Relaxed crystal structures

(NH4)3CsSn4F12 (R3), relaxed in r2SCAN:
{"group": "R3", "cell": {"a": 13.73, "c": 8.276}, "sites": [["Cs", "3a", 0, 0, 0.0679], ["Sn", "3a", 0, 0, 0.573], ["Sn", "9b", 0.1424, 0.3479, 0.837], ["F", "9b", 0.9576, 0.8666, 0.4204], ["F", "9b", 0.166, 0.2459, 0.6839], ["F", "9b", 0.7413, 0.9053, 0.0216], ["F", "9b", 0.2603, 0.0263, 0.8506], ["N", "9b", 0.6856, 0.887, 0.3423], ["H", "9b", 0.7607, 0.9455, 0.3939], ["H", "9b", 0.6568, 0.8109, 0.4001], ["H", "9b", 0.6989, 0.8816, 0.2206], ["H", "9b", 0.6241, 0.9088, 0.3546]]}

(NH4)3CsSn4F12 (P1), relaxed in r2SCAN:
{"group": "P1", "cell": {"a": 8.172, "b": 8.378, "c": 13.177, "alpha": 85.8, "beta": 87.01, "gamma": 74.26}, "sites": [["Cs", "1a", -0.0001, 0, 0], ["Cs", "1a", 0.4675, 0.5157, 0.5223], ["Sn", "1a", 0.2885, 0.7231, 0.2519], ["Sn", "1a", 0.3097, 0.7884, 0.7511], ["Sn", "1a", 0.4639, 0.0612, 0.4955], ["Sn", "1a", 0.5134, 0.8895, 0.9768], ["Sn", "1a", 0.7257, 0.268, 0.7745], ["Sn", "1a", 0.7414, 0.249, 0.2422], ["Sn", "1a", 0.8722, 0.5505, 0.022], ["Sn", "1a", 0.9665, 0.4717, 0.4457], ["N", "1a", 0.1632, 0.3304, 0.7595], ["N", "1a", 0.2471, 0.2198, 0.2118], ["N", "1a", 0.3825, 0.4289, 0.9994], ["N", "1a", 0.7525, 0.8076, 0.2525], ["N", "1a", 0.8091, 0.7559, 0.7038], ["N", "1a", 0.97, 0.994, 0.5124], ["H", "1a", 0.0711, 0.4022, 0.8061], ["H", "1a", 0.0859, 0.9235, 0.5373], ["H", "1a", 0.1364, 0.3664, 0.684], ["H", "1a", 0.164, 0.2076, 0.7721], ["H", "1a", 0.167, 0.2845, 0.1562], ["H", "1a", 0.1811, 0.2179, 0.2803], ["H", "1a", 0.2813, 0.3458, 0.7719], ["H", "1a", 0.2966, 0.1002, 0.19], ["H", "1a", 0.3128, 0.4801, 0.0622], ["H", "1a", 0.3389, 0.5124, 0.9391], ["H", "1a", 0.3431, 0.276, 0.2205], ["H", "1a", 0.363, 0.3157, 0.9864], ["H", "1a", 0.5097, 0.4155, 0.0105], ["H", "1a", 0.6604, 0.8618, 0.3054], ["H", "1a", 0.7116, 0.8663, 0.1829], ["H", "1a", 0.7526, 0.8151, 0.6384], ["H", "1a", 0.7606, 0.824, 0.7662], ["H", "1a", 0.7654, 0.6818, 0.2517], ["H", "1a", 0.7901, 0.6391, 0.7116], ["H", "1a", 0.8688, 0.8283, 0.2664], ["H", "1a", 0.8942, 0.0543, 0.5709], ["H", "1a", 0.9019, 0.9231, 0.4834], ["H", "1a", 0.9388, 0.7418, 0.6964], ["H", "1a", 0.9917, 0.0807, 0.4574], ["F", "1a", 0.0517, 0.8806, 0.2801], ["F", "1a", 0.0637, 0.2369, 0.3946], ["F", "1a", 0.0649, 0.3417, 0.0419], ["F", "1a", 0.1246, 0.0062, 0.7672], ["F", "1a", 0.1415, 0.3974, 0.5559], ["F", "1a", 0.1504, 0.7093, 0.6653], ["F", "1a", 0.1565, 0.5382, 0.359], ["F", "1a", 0.1822, 0.6315, 0.1404], ["F", "1a", 0.1999, 0.6909, 0.8747], ["F", "1a", 0.3155, 0.9103, 0.1314], ["F", "1a", 0.3284, 0.8875, 0.532], ["F", "1a", 0.3583, 0.1181, 0.9419], ["F", "1a", 0.4731, 0.3983, 0.7585], ["F", "1a", 0.4766, 0.0065, 0.3469], ["F", "1a", 0.4945, 0.3812, 0.2238], ["F", "1a", 0.635, 0.9888, 0.0767], ["F", "1a", 0.6835, 0.8676, 0.5082], ["F", "1a", 0.6908, 0.9454, 0.8688], ["F", "1a", 0.6934, 0.2546, 0.3967], ["F", "1a", 0.7185, 0.1346, 0.6513], ["F", "1a", 0.7186, 0.3928, 0.0407], ["F", "1a", 0.7766, 0.4433, 0.6684], ["F", "1a", 0.8138, 0.4673, 0.2441], ["F", "1a", 0.8882, 0.5095, 0.8705]]}

(NH4)3KSn4F12 (R3), relaxed in r2SCAN:
{"group": "R3", "cell": {"a": 13.413, "c": 8.133}, "sites": [["K", "3a", 0, 0, 0.1338], ["Sn", "3a", 0, 0, 0.5934], ["Sn", "9b", 0.1473, 0.3524, 0.832], ["F", "9b", 0.9463, 0.8641, 0.4289], ["F", "9b", 0.1578, 0.236, 0.6817], ["F", "9b", 0.7519, 0.9002, 0.0217], ["F", "9b", 0.2883, 0.0279, 0.8602], ["N", "9b", 0.6896, 0.8848, 0.3416], ["H", "9b", 0.7639, 0.9482, 0.3954], ["H", "9b", 0.6663, 0.8082, 0.4015], ["H", "9b", 0.7051, 0.88, 0.218], ["H", "9b", 0.6221, 0.9005, 0.3527]]}

(NH4)3KSn4F12 (P1), relaxed in r2SCAN:
{"group": "P1", "cell": {"a": 7.935, "b": 8.103, "c": 13.571, "alpha": 90.14, "beta": 93.64, "gamma": 104.62}, "sites": [["K", "1a", 0, 0.0002, 0], ["K", "1a", 0.3808, 0.5455, 0.4366], ["Sn", "1a", 0.1696, 0.1156, 0.7579], ["Sn", "1a", 0.3481, 0.9818, 0.4609], ["Sn", "1a", 0.4971, 0.9044, 0.9362], ["Sn", "1a", 0.5734, 0.583, 0.7041], ["Sn", "1a", 0.7125, 0.7406, 0.2349], ["Sn", "1a", 0.8889, 0.4005, 0.4679], ["Sn", "1a", 0.8954, 0.4665, 0.9565], ["Sn", "1a", 0.971, 0.2066, 0.2294], ["N", "1a", 0.1148, 0.6472, 0.6827], ["N", "1a", 0.2128, 0.7106, 0.1775], ["N", "1a", 0.3854, 0.4054, 0.9965], ["N", "1a", 0.5192, 0.1812, 0.1895], ["N", "1a", 0.6977, 0.126, 0.7124], ["N", "1a", 0.8507, 0.8996, 0.5107], ["H", "1a", 0.0933, 0.7372, 0.1664], ["H", "1a", 0.1308, 0.5237, 0.6827], ["H", "1a", 0.1312, 0.698, 0.6135], ["H", "1a", 0.1945, 0.5878, 0.2027], ["H", "1a", 0.2041, 0.7269, 0.7317], ["H", "1a", 0.2604, 0.411, 0.0081], ["H", "1a", 0.27, 0.7201, 0.1108], ["H", "1a", 0.2912, 0.7904, 0.2303], ["H", "1a", 0.3862, 0.169, 0.1886], ["H", "1a", 0.3908, 0.2807, 0.9869], ["H", "1a", 0.4325, 0.4771, 0.9369], ["H", "1a", 0.4609, 0.4574, 0.0589], ["H", "1a", 0.5407, 0.0611, 0.1883], ["H", "1a", 0.5724, 0.2414, 0.1278], ["H", "1a", 0.5805, 0.1432, 0.7329], ["H", "1a", 0.5844, 0.2506, 0.2498], ["H", "1a", 0.7029, 0, 0.716], ["H", "1a", 0.7116, 0.166, 0.6407], ["H", "1a", 0.7368, 0.921, 0.5334], ["H", "1a", 0.7939, 0.2005, 0.759], ["H", "1a", 0.825, 0.7712, 0.4945], ["H", "1a", 0.8899, 0.9733, 0.4503], ["H", "1a", 0.9502, 0.9314, 0.5647], ["H", "1a", 0.9895, 0.6364, 0.7024], ["F", "1a", 0.059, 0.3874, 0.0636], ["F", "1a", 0.1108, 0.3121, 0.6775], ["F", "1a", 0.1593, 0.4147, 0.2808], ["F", "1a", 0.1601, 0.7554, 0.4762], ["F", "1a", 0.165, 0.0923, 0.1898], ["F", "1a", 0.1804, 0.0025, 0.6233], ["F", "1a", 0.3018, 0.7147, 0.9847], ["F", "1a", 0.3397, 0.0573, 0.9827], ["F", "1a", 0.3548, 0.8854, 0.8001], ["F", "1a", 0.4246, 0.2537, 0.7622], ["F", "1a", 0.4248, 0.847, 0.3439], ["F", "1a", 0.4989, 0.8619, 0.5476], ["F", "1a", 0.5329, 0.5319, 0.1812], ["F", "1a", 0.5467, 0.6161, 0.853], ["F", "1a", 0.5818, 0.8742, 0.1438], ["F", "1a", 0.6936, 0.3154, 0.0246], ["F", "1a", 0.7011, 0.1977, 0.512], ["F", "1a", 0.717, 0.5517, 0.4914], ["F", "1a", 0.7652, 0.8108, 0.713], ["F", "1a", 0.7729, 0.3721, 0.3271], ["F", "1a", 0.78, 0.4819, 0.7352], ["F", "1a", 0.8724, 0.7372, 0.1208], ["F", "1a", 0.917, 0.2507, 0.8845], ["F", "1a", 0.9874, 0.1317, 0.3754]]}

(NH4)3RbSn4Cl12 (P1), relaxed in r2SCAN:
{"group": "P1", "cell": {"a": 9.361, "b": 9.219, "c": 9.472, "alpha": 107.14, "beta": 105.81, "gamma": 107.29}, "sites": [["Rb", "1a", 0.4221, 0.473, 0.9974], ["Sn", "1a", 0.4746, 0.9848, 0.9758], ["Sn", "1a", 0.5352, 0.4702, 0.5309], ["Sn", "1a", 0.8942, 0.955, 0.4641], ["Sn", "1a", 0.9263, 0.4859, 0.9737], ["N", "1a", 0.0603, 0.4874, 0.5668], ["N", "1a", -0.0003, 0.0078, 0.0275], ["N", "1a", 0.4146, 0.9857, 0.4621], ["H", "1a", 0.0185, 0.437, 0.4434], ["H", "1a", 0.0256, 0.3942, 0.6045], ["H", "1a", 0.1854, 0.5468, 0.6163], ["H", "1a", 1.0119, 0.5704, 0.6049], ["H", "1a", 0.31, 0.0044, 0.4273], ["H", "1a", 0.3901, 0.8639, 0.4419], ["H", "1a", 0.4789, 0.0593, 0.583], ["H", "1a", 0.4857, 0.0197, 0.4016], ["H", "1a", 0.1245, 0.0504, 0.0649], ["H", "1a", 0.9709, 0.1095, 0.0505], ["H", "1a", 0.9457, 0.9305, 0.9076], ["H", "1a", 0.9596, 0.942, 0.0901], ["Cl", "1a", 0.0143, 0.2796, 0.8044], ["Cl", "1a", 0.1408, 0.1455, 0.4392], ["Cl", "1a", 0.2425, 0.9196, 0.7209], ["Cl", "1a", 0.2914, 0.7737, 0.0431], ["Cl", "1a", 0.3916, 0.1961, 0.1423], ["Cl", "1a", 0.4559, 0.6354, 0.7384], ["Cl", "1a", 0.5067, 0.6595, 0.3874], ["Cl", "1a", 0.6226, 0.2935, 0.8173], ["Cl", "1a", 0.7295, 0.1103, 0.375], ["Cl", "1a", 0.8077, 0.7573, 0.1685], ["Cl", "1a", 0.8364, 0.6592, 0.6975], ["Cl", "1a", 0.9481, 0.3495, 0.1727]]}

(NH4)3RbSn4Cl8F4 (P1), relaxed in HSEsol:
{"group": "P1", "cell": {"a": 9.079, "b": 8.365, "c": 8.773, "alpha": 106.13, "beta": 104.7, "gamma": 105.58}, "sites": [["Rb", "1a", 0.4576, 0.4949, 1.0669], ["Sn", "1a", 0.4614, 0.9829, 1.0098], ["Sn", "1a", 0.4508, 0.3678, 0.4914], ["Sn", "1a", 0.9278, 0.9945, 0.4861], ["Sn", "1a", 0.9121, 0.5139, 0.9266], ["N", "1a", 0.0213, 0.4958, 0.4569], ["N", "1a", 1.0678, 0.14, 0.1029], ["N", "1a", 0.461, 0.842, 0.5188], ["H", "1a", 0.0172, 0.4959, 0.3373], ["H", "1a", 0.0484, 0.3868, 0.4696], ["H", "1a", 0.107, 0.6124, 0.5511], ["H", "1a", -0.0911, 0.4865, 0.4664], ["H", "1a", 0.3849, -0.1134, 0.5745], ["H", "1a", 0.3997, 0.7093, 0.4357], ["H", "1a", 0.5545, -0.157, 0.6132], ["H", "1a", 0.5073, -0.0765, 0.46], ["H", "1a", 0.1817, 0.1484, 0.0958], ["H", "1a", 1.043, 0.2501, 0.0897], ["H", "1a", 0.9803, 1.0254, 1.0114], ["H", "1a", 1.067, 1.1383, 0.2205], ["Cl", "1a", 0.0549, 0.3032, 0.7983], ["Cl", "1a", 0.2254, 0.9076, 0.7301], ["Cl", "1a", 0.2748, 0.7891, 0.1136], ["Cl", "1a", 0.4559, 0.6064, 0.7442], ["Cl", "1a", 0.6379, 0.2599, 0.8478], ["Cl", "1a", 0.6983, 0.1103, 0.399], ["Cl", "1a", 0.8336, 0.786, 0.1642], ["Cl", "1a", 0.7048, 0.5894, 0.4941], ["F", "1a", 0.3817, 0.1806, 0.117], ["F", "1a", 0.3305, 0.4834, 0.3477], ["F", "1a", 0.0759, 0.182, 0.4224], ["F", "1a", 0.9904, 0.4469, 0.1321]]}

(NH4)3KSn4F12 (P1), relaxed in HSEsol:
{"group": "P1", "cell": {"a": 7.936, "b": 8.125, "c": 8.005, "alpha": 114.74, "beta": 110.2, "gamma": 101.32}, "sites": [["K", "1a", 0.4354, 0.5075, 1.0156], ["Sn", "1a", 0.4816, 0.9792, 0.939], ["Sn", "1a", 0.5143, 0.4701, 0.5259], ["Sn", "1a", 0.9348, 0.9817, 0.5432], ["Sn", "1a", 0.9659, 0.5617, 1.0364], ["N", "1a", -0.0056, 0.4708, 0.5281], ["N", "1a", 1.0415, 0.058, 0.0708], ["N", "1a", 0.4437, 0.9928, 0.4669], ["H", "1a", -0.0308, 0.4587, 0.3869], ["H", "1a", -0.0788, 0.3324, 0.4978], ["H", "1a", 0.1427, 0.521, 0.619], ["H", "1a", -0.0536, 0.5705, 0.606], ["H", "1a", 0.1709, 0.0978, 0.0645], ["H", "1a", 0.9856, 0.1641, 0.0759], ["H", "1a", 0.944, 0.9204, 0.94], ["H", "1a", 1.0682, 1.0547, 0.2049], ["H", "1a", 0.3174, 0.0064, 0.4693], ["H", "1a", 0.4563, 0.8713, 0.4748], ["H", "1a", 0.5602, 0.1223, 0.5907], ["H", "1a", 0.4358, -0.0313, 0.3264], ["F", "1a", 0.0459, 0.3704, 0.8402], ["F", "1a", 0.1314, 0.0847, 0.4584], ["F", "1a", 0.2271, 0.8624, 0.6707], ["F", "1a", 0.347, 0.848, 0.0521], ["F", "1a", 0.38, 0.1961, 0.0581], ["F", "1a", 0.4156, 0.6059, 0.7303], ["F", "1a", 0.4734, 0.6537, 0.4153], ["F", "1a", 0.6757, 0.3842, 0.8173], ["F", "1a", 0.7723, 0.0917, 0.3874], ["F", "1a", 0.8077, 0.7151, 0.2592], ["F", "1a", 0.7987, 0.6752, 0.7251], ["F", "1a", 0.9448, 0.3741, 0.146]]}

(NH4)3NaSn4F12 (P1), relaxed in HSEsol:
{"group": "P1", "cell": {"a": 7.75, "b": 8.266, "c": 7.937, "alpha": 115.41, "beta": 115, "gamma": 97.77}, "sites": [["Na", "1a", 0.4897, 0.4832, -0.0186], ["Sn", "1a", 0.5178, 1.0045, 0.9627], ["Sn", "1a", 0.4736, 0.4556, 0.4871], ["Sn", "1a", 0.9391, 0.9922, 0.5432], ["Sn", "1a", 1.0252, 0.5605, 0.0535], ["N", "1a", 0.9878, 0.4708, 0.5155], ["N", "1a", 0.0155, 0.0121, 0.0507], ["N", "1a", 0.4606, 1.0099, 0.4819], ["H", "1a", 0.9724, 0.4612, 0.376], ["H", "1a", 0.9104, 0.3323, 0.4703], ["H", "1a", 0.1427, 0.5193, 0.6286], ["H", "1a", 0.9246, 0.5624, 0.5805], ["H", "1a", 0.1469, -0.0022, 0.0521], ["H", "1a", 1.0007, 0.1352, 0.053], ["H", "1a", 0.8926, 0.8867, 0.9111], ["H", "1a", 0.0301, 0.0266, 0.1928], ["H", "1a", 0.3292, 0.0255, 0.4796], ["H", "1a", 0.4703, 0.8869, 0.4837], ["H", "1a", 0.5853, 0.1368, 0.6177], ["H", "1a", 0.4476, 0.9915, 0.3392], ["F", "1a", 0.1341, 0.4029, 0.87], ["F", "1a", 0.1292, 0.0932, 0.4618], ["F", "1a", 0.2204, 0.917, 0.6845], ["F", "1a", 0.339, 0.9238, 0.0637], ["F", "1a", 0.5159, 0.278, 0.1004], ["F", "1a", 0.417, 0.5867, 0.7372], ["F", "1a", 0.4216, 0.6526, 0.401], ["F", "1a", 0.7167, 0.3774, 0.8156], ["F", "1a", 0.7557, 0.1001, 0.345], ["F", "1a", 0.8054, 0.7269, 0.2526], ["F", "1a", 0.7744, 0.6507, 0.6869], ["F", "1a", 1.0111, 0.3703, 0.1538]]}

(NH4)3NaSn4F12 (P1), relaxed in r2SCAN:
{"group": "P1", "cell": {"a": 7.775, "b": 8.256, "c": 7.924, "alpha": 114.87, "beta": 115.48, "gamma": 98}, "sites": [["Na", "1a", 0.4819, 0.4828, -0.0218], ["Sn", "1a", 0.5165, 0.9959, 0.9547], ["Sn", "1a", 0.4712, 0.4501, 0.483], ["Sn", "1a", 0.9437, 0.9922, 0.5497], ["Sn", "1a", 1.0247, 0.5652, 0.0552], ["N", "1a", 0.9849, 0.4737, 0.5141], ["N", "1a", 0.0185, 0.0121, 0.0537], ["N", "1a", 0.464, 1.0083, 0.4825], ["H", "1a", 0.9648, 0.4631, 0.3728], ["H", "1a", 0.912, 0.3369, 0.475], ["H", "1a", 0.141, 0.5246, 0.6256], ["H", "1a", 0.9235, 0.5647, 0.5804], ["H", "1a", 0.1469, -0.005, 0.0519], ["H", "1a", 1.0044, 0.134, 0.0529], ["H", "1a", 0.8931, 0.8876, 0.9165], ["H", "1a", 0.0355, 0.0294, 0.1976], ["H", "1a", 0.3332, 0.0219, 0.4803], ["H", "1a", 0.4749, 0.8856, 0.4837], ["H", "1a", 0.5882, 0.1348, 0.619], ["H", "1a", 0.4521, 0.9916, 0.3411], ["F", "1a", 0.1262, 0.4058, 0.8639], ["F", "1a", 0.1364, 0.1045, 0.4753], ["F", "1a", 0.2216, 0.8923, 0.6614], ["F", "1a", 0.3337, 0.9065, 0.0486], ["F", "1a", 0.4955, 0.2636, 0.0806], ["F", "1a", 0.417, 0.59, 0.7337], ["F", "1a", 0.426, 0.6442, 0.3855], ["F", "1a", 0.7111, 0.381, 0.8203], ["F", "1a", 0.7541, 0.0989, 0.3563], ["F", "1a", 0.7998, 0.7296, 0.2513], ["F", "1a", 0.774, 0.6489, 0.6894], ["F", "1a", 1.0146, 0.3711, 0.1547]]}

(NH4)3LiSn4F12 (P1), relaxed in HSEsol:
{"group": "P1", "cell": {"a": 7.948, "b": 8.021, "c": 7.941, "alpha": 112.26, "beta": 112.91, "gamma": 100.88}, "sites": [["Li", "1a", 0.4843, 0.5413, 1.0524], ["Sn", "1a", 0.5154, 0.995, 0.9784], ["Sn", "1a", 0.4152, 0.4773, 0.4836], ["Sn", "1a", 1.0078, 1.0767, 0.595], ["Sn", "1a", -0.0338, 0.5469, 0.0371], ["N", "1a", 0.9196, 0.5551, 0.5022], ["N", "1a", 0.0173, 0.0121, 0.0536], ["N", "1a", 0.4825, -0.0316, 0.4553], ["H", "1a", 0.8466, 0.5466, 0.3581], ["H", "1a", 0.9289, 0.4202, 0.4756], ["H", "1a", 0.0591, 0.6655, 0.5935], ["H", "1a", 0.8423, 0.5883, 0.5804], ["H", "1a", 0.1227, 1.0022, 0.0087], ["H", "1a", 0.0044, 0.1449, 0.0838], ["H", "1a", 0.8859, 0.8944, 0.9309], ["H", "1a", 0.0585, 0.0035, 0.1897], ["H", "1a", 0.3529, -0.0417, 0.4595], ["H", "1a", 0.4907, 0.8332, 0.4049], ["H", "1a", 0.6037, 0.0711, 0.6017], ["H", "1a", 0.4831, 1.0214, 0.3545], ["F", "1a", 0.2641, 0.3179, 0.8155], ["F", "1a", 0.1294, -0.0338, 0.4109], ["F", "1a", 0.2137, 0.9211, 0.8347], ["F", "1a", 0.485, 0.7717, 0.0438], ["F", "1a", 0.4884, 0.1487, 0.2367], ["F", "1a", 0.3626, 0.7203, 0.6137], ["F", "1a", 0.4802, 0.5871, 0.3077], ["F", "1a", 0.8118, 0.2795, 0.7772], ["F", "1a", 0.9365, 0.209, 0.4192], ["F", "1a", 0.7385, 0.5224, 0.1023], ["F", "1a", 0.7185, 0.6552, 0.7161], ["F", "1a", 0.0616, 0.3997, 0.1916]]}

(NH4)3NaSn4F12 (P1), relaxed in r2SCAN:
{"group": "P1", "cell": {"a": 8.127, "b": 8.207, "c": 7.877, "alpha": 115.08, "beta": 114.5, "gamma": 98.1}, "sites": [["Na", "1a", 0.4881, 0.5351, 0.0472], ["Sn", "1a", 0.5105, 1.0564, 1.0509], ["Sn", "1a", 0.4508, 0.4842, 0.5415], ["Sn", "1a", -0.0359, 0.0323, 0.5514], ["Sn", "1a", 1.001, 0.5354, 0.0199], ["N", "1a", 0.9322, 0.5406, 0.4884], ["N", "1a", -0.0196, 0.0165, 0.031], ["N", "1a", 0.4761, 0.964, 0.4924], ["H", "1a", 0.8785, 0.5374, 0.3431], ["H", "1a", 0.9534, 0.4135, 0.4619], ["H", "1a", 0.0591, 0.6624, 0.6119], ["H", "1a", 0.8344, 0.548, 0.5397], ["H", "1a", 0.0601, -0.0284, -0.0399], ["H", "1a", 0.0061, 0.1616, 0.0846], ["H", "1a", 0.8334, 0.9319, 0.9199], ["H", "1a", 0.0271, 0.0035, 0.1666], ["H", "1a", 0.3453, 0.9812, 0.4628], ["H", "1a", 0.4984, 0.8794, 0.5597], ["H", "1a", 0.593, 0.096, 0.6017], ["H", "1a", 0.4733, -0.0966, 0.3468], ["F", "1a", 0.2058, 0.2819, 0.7974], ["F", "1a", 0.1161, 0.9679, 0.3858], ["F", "1a", 0.2069, 0.8994, 0.8386], ["F", "1a", 0.506, 0.8366, 0.1152], ["F", "1a", 0.4425, 0.1826, 0.2965], ["F", "1a", 0.5558, 0.8033, 0.7453], ["F", "1a", 0.5115, 0.5534, 0.3478], ["F", "1a", 0.8394, 0.2458, 0.7747], ["F", "1a", 0.8731, 0.1674, 0.3808], ["F", "1a", 0.7821, 0.536, 0.0918], ["F", "1a", 0.7553, 0.5542, 0.7213], ["F", "1a", 0.0923, 0.4181, 0.2203]]}

(NH4)3NaSn4F12 (P1), relaxed in r2SCAN:
{"group": "P1", "cell": {"a": 8.172, "b": 8.383, "c": 7.954, "alpha": 118.82, "beta": 114.41, "gamma": 93.88}, "sites": [["Na", "1a", 1.0441, 0.0895, 0.084], ["Sn", "1a", 0.4457, 0.047, 0.0079], ["Sn", "1a", 0.4273, 0.4842, 0.5622], ["Sn", "1a", 0.9645, -0.0244, 0.421], ["Sn", "1a", 0.0018, 0.4673, -0.0281], ["N", "1a", 0.9273, 0.5451, 0.5074], ["N", "1a", 0.4884, 0.5123, 0.0472], ["N", "1a", 0.498, 0.9902, 0.5198], ["H", "1a", 0.9136, 0.5432, 0.3716], ["H", "1a", 0.9526, 0.4204, 0.4879], ["H", "1a", 0.0349, 0.6699, 0.6502], ["H", "1a", 0.8025, 0.5454, 0.5096], ["H", "1a", 0.3838, 0.3863, 0.9035], ["H", "1a", 0.4642, 0.631, 0.046], ["H", "1a", 0.4966, 0.5258, 0.1871], ["H", "1a", 0.6184, 0.5101, 0.0574], ["H", "1a", 0.4088, 1.0671, 0.5456], ["H", "1a", 0.466, 0.8793, 0.5357], ["H", "1a", 0.6388, 0.076, 0.6415], ["H", "1a", 0.4786, 0.9428, 0.365], ["F", "1a", 0.2458, 0.1523, 0.6572], ["F", "1a", 0.0491, 0.8684, 0.1913], ["F", "1a", 0.1563, 0.9203, 0.8506], ["F", "1a", 0.4838, 0.8632, 0.1137], ["F", "1a", 0.3742, 0.1945, 0.2963], ["F", "1a", 0.4082, 0.8066, 0.6998], ["F", "1a", 0.5676, 0.5815, 0.4484], ["F", "1a", 0.8727, 0.1828, 0.8523], ["F", "1a", 0.9377, 0.1766, 0.343], ["F", "1a", 0.8513, 0.5407, 0.1355], ["F", "1a", 0.7553, 0.4205, 0.7036], ["F", "1a", 0.1724, 0.4318, 0.2915]]}
